Relaxed structures from a DFT study of SiH2I adsorbed on Mo(321)

They can include metastable forms and reference structures, such as a clean host or a free molecule. Learned potentials proposed many of the starting structures, and made any amorphous part.

A slab (H2IMo66Si), relaxed in rev-vdW-DF2 with the first 30 atoms held:
70
Lattice="9.9571 0 0 -1.9914 11.1768 0 0 0 25" pbc="T T F"
Mo 0 0 6
Mo 7.966 1.863 6
Mo 5.974 3.726 6
Mo 3.983 5.588 6
Mo 1.991 7.451 6
Mo 0 9.314 6
Mo 2.987 0.532 6.841
Mo 0.996 2.395 6.841
Mo 8.961 4.258 6.841
Mo 6.97 6.121 6.841
Mo 4.978 7.983 6.841
Mo 2.987 9.846 6.841
Mo 5.974 1.065 7.683
Mo 3.983 2.927 7.683
Mo 1.991 4.79 7.683
Mo 0 6.653 7.683
Mo 7.966 8.516 7.683
Mo 5.974 10.379 7.683
Mo 8.961 1.597 8.525
Mo 6.97 3.46 8.525
Mo 4.978 5.322 8.525
Mo 2.987 7.185 8.525
Mo 0.996 9.048 8.525
Mo -0.996 10.911 8.525
Mo 3.983 0.266 9.366
Mo 1.991 2.129 9.366
Mo 0 3.992 9.366
Mo 7.966 5.854 9.366
Mo 5.974 7.717 9.366
Mo 3.983 9.58 9.366
Mo 6.998 0.796 10.217
Mo 4.998 2.652 10.209
Mo 2.996 4.505 10.211
Mo 1.005 6.384 10.212
Mo -0.977 8.247 10.217
Mo 6.993 10.116 10.221
Mo 6.001 5.029 11.037
Mo 0.033 1.325 11.091
Mo 8.015 3.175 11.077
Mo 4.02 6.888 11.057
Mo 2.027 8.757 11.06
Mo 0.034 10.617 11.068
Mo 3.018 1.834 11.9
Mo 1.017 3.72 11.918
Mo -0.986 5.599 11.889
Mo 6.982 7.44 11.895
Mo 5.014 9.293 11.898
Mo 3.026 11.144 11.892
Mo 3.997 4.232 12.746
Mo 2.033 6.092 12.726
Mo 7.989 0.515 12.773
Mo 5.977 2.36 12.754
Mo 0.031 7.968 12.8
Mo 7.986 9.82 12.771
Mo 0.974 1.098 13.489
Mo 6.931 4.817 13.486
Mo 4.955 6.69 13.465
Mo 2.974 8.539 13.467
Mo 0.973 10.387 13.478
Mo 8.973 2.997 13.604
Mo 3.978 1.525 14.216
H 7.061 3.009 14.214
Mo 5.954 9.025 14.239
Mo 3.959 10.858 14.225
Mo 2.048 3.414 14.282
Mo 0.127 5.365 14.347
Mo 7.884 7.173 14.292
H -0.176 7.34 14.675
Si 8.066 4.893 15.675
I 1.824 4.893 16.577

A slab (H2IMo66Si), relaxed in rev-vdW-DF2 with the first 30 atoms held:
70
Lattice="9.9571 0 0 -1.9914 11.1768 0 0 0 25" pbc="T T F"
Mo 0 0 6
Mo 7.966 1.863 6
Mo 5.974 3.726 6
Mo 3.983 5.588 6
Mo 1.991 7.451 6
Mo 0 9.314 6
Mo 2.987 0.532 6.841
Mo 0.996 2.395 6.841
Mo 8.961 4.258 6.841
Mo 6.97 6.121 6.841
Mo 4.978 7.983 6.841
Mo 2.987 9.846 6.841
Mo 5.974 1.065 7.683
Mo 3.983 2.927 7.683
Mo 1.991 4.79 7.683
Mo 0 6.653 7.683
Mo 7.966 8.516 7.683
Mo 5.974 10.379 7.683
Mo 8.961 1.597 8.525
Mo 6.97 3.46 8.525
Mo 4.978 5.322 8.525
Mo 2.987 7.185 8.525
Mo 0.996 9.048 8.525
Mo -0.996 10.911 8.525
Mo 3.983 0.266 9.366
Mo 1.991 2.129 9.366
Mo 0 3.992 9.366
Mo 7.966 5.854 9.366
Mo 5.974 7.717 9.366
Mo 3.983 9.58 9.366
Mo 6.978 0.798 10.19
Mo 4.994 2.655 10.219
Mo 3.006 4.532 10.211
Mo 1.016 6.383 10.22
Mo -0.98 8.248 10.233
Mo 6.994 10.099 10.216
Mo 0.041 1.304 11.053
Mo 8.009 3.182 11.061
Mo 6.021 5.045 11.073
Mo 4.015 6.896 11.056
Mo 2.038 8.762 11.076
Mo 0.036 10.629 11.072
Mo 3.011 1.873 11.852
Mo 1.034 3.704 11.911
Mo -0.956 5.565 11.919
Mo 6.997 7.44 11.928
Mo 5.006 9.279 11.895
Mo 3.009 11.171 11.904
Mo 7.931 0.52 12.627
Mo 5.953 2.391 12.767
Mo 3.997 4.26 12.763
Mo 2.002 6.112 12.767
Mo 0.045 7.973 12.778
Mo 8.003 9.807 12.846
Mo 1.008 1.071 13.519
Mo 6.985 4.779 13.49
Mo 4.945 6.639 13.505
Mo 2.989 8.575 13.485
Mo 1.012 10.413 13.485
Mo 8.954 2.876 13.559
Mo 2 3.434 14.227
Mo -0.019 5.311 14.232
Mo 3.964 1.588 14.277
H 7.097 3.056 14.313
Mo 7.975 7.11 14.255
Mo 5.934 9.155 14.321
Mo 3.996 10.934 14.287
Si 8.997 0.226 14.884
H 5.075 0.772 15.604
I 5.888 7.089 16.232

A slab (H2IMo66Si), relaxed in rev-vdW-DF2 with the first 30 atoms held:
70
Lattice="9.9571 0 0 -1.9914 11.1768 0 0 0 25" pbc="T T F"
Mo 0 0 6
Mo 7.966 1.863 6
Mo 5.974 3.726 6
Mo 3.983 5.588 6
Mo 1.991 7.451 6
Mo 0 9.314 6
Mo 2.987 0.532 6.841
Mo 0.996 2.395 6.841
Mo 8.961 4.258 6.841
Mo 6.97 6.121 6.841
Mo 4.978 7.983 6.841
Mo 2.987 9.846 6.841
Mo 5.974 1.065 7.683
Mo 3.983 2.927 7.683
Mo 1.991 4.79 7.683
Mo 0 6.653 7.683
Mo 7.966 8.516 7.683
Mo 5.974 10.379 7.683
Mo 8.961 1.597 8.525
Mo 6.97 3.46 8.525
Mo 4.978 5.322 8.525
Mo 2.987 7.185 8.525
Mo 0.996 9.048 8.525
Mo -0.996 10.911 8.525
Mo 3.983 0.266 9.366
Mo 1.991 2.129 9.366
Mo 0 3.992 9.366
Mo 7.966 5.854 9.366
Mo 5.974 7.717 9.366
Mo 3.983 9.58 9.366
Mo 6.994 0.791 10.225
Mo 5.001 2.656 10.228
Mo 2.999 4.514 10.215
Mo 1.018 6.378 10.213
Mo -0.975 8.241 10.211
Mo 6.995 10.105 10.217
Mo 5.993 5.037 11.032
Mo 0.036 1.312 11.076
Mo 7.992 3.171 11.056
Mo 4.028 6.89 11.073
Mo 2.03 8.757 11.069
Mo 0.041 10.616 11.069
Mo 3.023 1.839 11.912
Mo 1.036 3.727 11.929
Mo -0.963 5.559 11.884
Mo 7.007 7.432 11.908
Mo 5.022 9.286 11.903
Mo 3.024 11.149 11.905
Mo 7.985 0.497 12.777
Mo 6.002 2.377 12.768
Mo 4.015 4.241 12.768
Mo 2.052 6.126 12.768
Mo 0.021 7.937 12.768
Mo 7.999 9.821 12.774
Mo 0.989 1.06 13.493
Mo 8.983 2.853 13.528
Mo 6.951 4.834 13.476
Mo 4.964 6.677 13.497
Mo 2.954 8.54 13.492
Mo 0.96 10.391 13.488
Mo 3.977 1.559 14.222
Mo 1.994 3.46 14.231
Mo 5.969 9.004 14.237
Mo 3.953 10.866 14.223
Mo 0.013 5.355 14.283
Mo 7.934 7.199 14.257
H 8.727 2.546 15.344
Si 8.12 4.122 15.574
H -0.364 4.74 16.046
I 7.228 3.668 17.849
